Relaxed surfaces of La5Bi4Se (Immm)

Miller indices refer to the conventional cell with roughly a = 4.6 Å, b = 6.5 Å, c = 22.8 Å. A slab's termination, or an adsorbate's site, needn't be the most stable one. Unless it was free, the lattice is the bulk crystal's, which may come from another functional.

A (010) slab (16 Bi, 20 La and 4 Se atoms), relaxed in PBEsol:
40
Lattice="4.5597 0 0 0 22.813 0 0 0 25.352" pbc="T T F"
Bi 2.28 2.304 7.631
Bi 2.28 20.509 7.631
Bi 2.28 6.996 7.703
Bi 2.28 15.818 7.703
La 0 4.63 7.864
La 0 18.183 7.864
La 0 0 7.961
La 0 9.274 8.073
Se 2.28 11.407 8.083
La 0 13.539 8.073
La 2.28 2.16 10.934
La 2.28 20.653 10.934
Se 0 0 10.975
Bi 0 4.486 11.041
Bi 0 18.327 11.041
La 2.28 6.807 11.056
La 2.28 16.006 11.056
Bi 0 9.119 11.196
La 2.28 11.407 11.236
Bi 0 13.694 11.196
La 0 0 14.116
Bi 2.28 2.288 14.156
Bi 2.28 20.525 14.156
La 0 4.599 14.296
Bi 2.28 6.92 14.311
Bi 2.28 15.893 14.311
La 0 18.214 14.296
La 0 9.246 14.418
Se 2.28 11.407 14.377
La 0 13.567 14.418
Se 0 0 17.269
La 2.28 2.132 17.279
La 2.28 20.681 17.279
La 2.28 11.407 17.391
La 2.28 6.777 17.488
La 2.28 16.036 17.488
Bi 0 4.411 17.649
Bi 0 18.402 17.649
Bi 0 9.102 17.721
Bi 0 13.711 17.721

A (105) slab (16 Bi, 20 La and 4 Se atoms), relaxed in PBEsol:
40
Lattice="6.4747 0 0 -3.2373 16.1262 0 0 0 25.5173" pbc="T T F"
Bi 3.237 9.636 7.727
Bi 0 12.848 7.712
Bi 0 0.086 7.849
Bi 3.237 3.267 7.795
La 3.237 12.932 7.947
La 3.237 0.004 7.984
La 0 9.562 8.004
Se 0 6.431 8.078
La 3.237 6.447 8.088
La 0 3.319 8.241
La 3.237 3.225 11.144
La 0 6.347 11.148
La 3.237 9.715 11.106
La 0 12.892 11.05
Bi 3.237 12.97 11.126
Bi 3.237 0.013 11.154
La 0 0.113 11.212
Se 0 3.231 11.205
Bi 3.237 6.454 11.221
Bi 0 9.624 11.161
Se 0 0.013 14.312
La 0 3.13 14.305
Bi 0 12.915 14.297
La 3.237 0.018 14.373
Bi 3.237 3.23 14.363
Bi 0 6.4 14.391
La 0 9.655 14.411
Bi 3.237 9.746 14.356
La 3.237 13.023 14.37
La 3.237 6.477 14.467
La 3.237 16.051 17.277
La 0 12.923 17.429
Se 3.237 12.939 17.439
La 3.237 3.24 17.534
La 3.237 9.808 17.514
La 0 6.438 17.57
Bi 0 3.157 17.669
Bi 0 16.102 17.723
Bi 3.237 6.522 17.805
Bi 0 9.733 17.791

A (103) slab (12 Bi, 15 La and 3 Se atoms), relaxed in PBEsol:
30
Lattice="6.4747 0 0 -3.2373 13.3 0 0 0 26.6879" pbc="T T F"
Bi 3.237 1.282 7.646
La 0 1.302 7.853
Bi 3.237 11.55 8.502
La 0 11.559 8.801
Se 0 8.61 9.656
La 3.237 8.625 9.701
Bi 3.237 5.506 10.078
La 0 5.703 10.461
La 3.237 2.333 10.758
Bi 0 2.428 10.827
Bi 0 12.484 11.819
La 3.237 12.54 11.755
La 0 9.31 12.654
Bi 3.237 9.435 12.739
Se 0 6.265 13.344
La 3.237 6.265 13.344
Bi 3.237 3.095 13.949
La 0 3.221 14.033
Bi 0 0.047 14.869
La 0 13.291 14.933
Bi 0 10.103 15.861
La 3.237 10.197 15.93
La 0 6.827 16.227
Bi 3.237 7.025 16.61
Se 0 3.921 17.032
La 3.237 3.905 16.987
La 0 0.972 17.887
Bi 3.237 0.981 18.186
La 0 11.228 18.834
Bi 3.237 11.249 19.042

A (011) slab (24 Bi, 30 La and 6 Se atoms), relaxed in PBEsol:
60
Lattice="9.1195 0 0 2.2799 11.857 0 0 0 34.326" pbc="T T F"
Se 9.125 0.521 8.155
La 4.399 10.512 8.621
La 9.282 10.52 8.624
Bi 6.845 8.402 8.852
Bi 2.276 8.255 8.96
La 4.594 6.149 9.779
La 9.087 6.128 9.754
Bi 2.307 3.933 10.197
Bi 6.815 3.901 10.201
La 9.129 1.766 10.883
La 4.553 1.909 11.282
Bi 4.581 11.442 11.601
Bi 9.102 11.449 11.603
La 2.282 9.171 12.226
La 6.841 9.179 12.172
Bi 4.565 6.941 12.83
Bi 9.117 6.946 12.812
La 6.863 4.692 13.449
La 2.259 4.696 13.451
Se 9.121 2.639 14.045
Se 4.56 2.673 14.155
La 2.267 0.599 14.694
La 6.854 0.599 14.696
Bi 6.84 10.198 15.246
Bi 2.28 10.193 15.264
La 4.565 7.953 15.915
La 9.116 7.956 15.919
Bi 2.28 5.721 16.499
Bi 6.84 5.718 16.499
La 9.121 3.527 17.138
La 4.558 3.544 17.188
Bi 2.279 1.35 17.827
Bi 6.84 1.353 17.827
La 2.275 10.975 18.411
La 6.843 10.973 18.407
Bi 4.559 8.735 19.063
Bi 9.119 8.73 19.08
La 2.293 6.472 19.632
La 6.826 6.472 19.63
Se 9.119 4.398 20.171
Se 4.559 4.432 20.281
La 2.3 2.376 20.875
La 6.816 2.379 20.877
Bi 4.562 0.126 21.514
Bi 9.115 0.13 21.496
La 4.557 9.757 22.1
La 9.119 9.749 22.154
Bi 2.259 7.486 22.725
Bi 6.857 7.479 22.723
La 9.126 5.162 23.044
La 4.55 5.305 23.443
Bi 2.252 3.138 24.13
Bi 6.865 3.171 24.125
La 9.085 0.922 24.547
La 4.592 0.943 24.572
Bi 4.564 10.673 25.366
Bi 9.114 10.526 25.474
La 2.441 8.416 25.705
La 6.677 8.408 25.702
Se 4.555 6.55 26.171
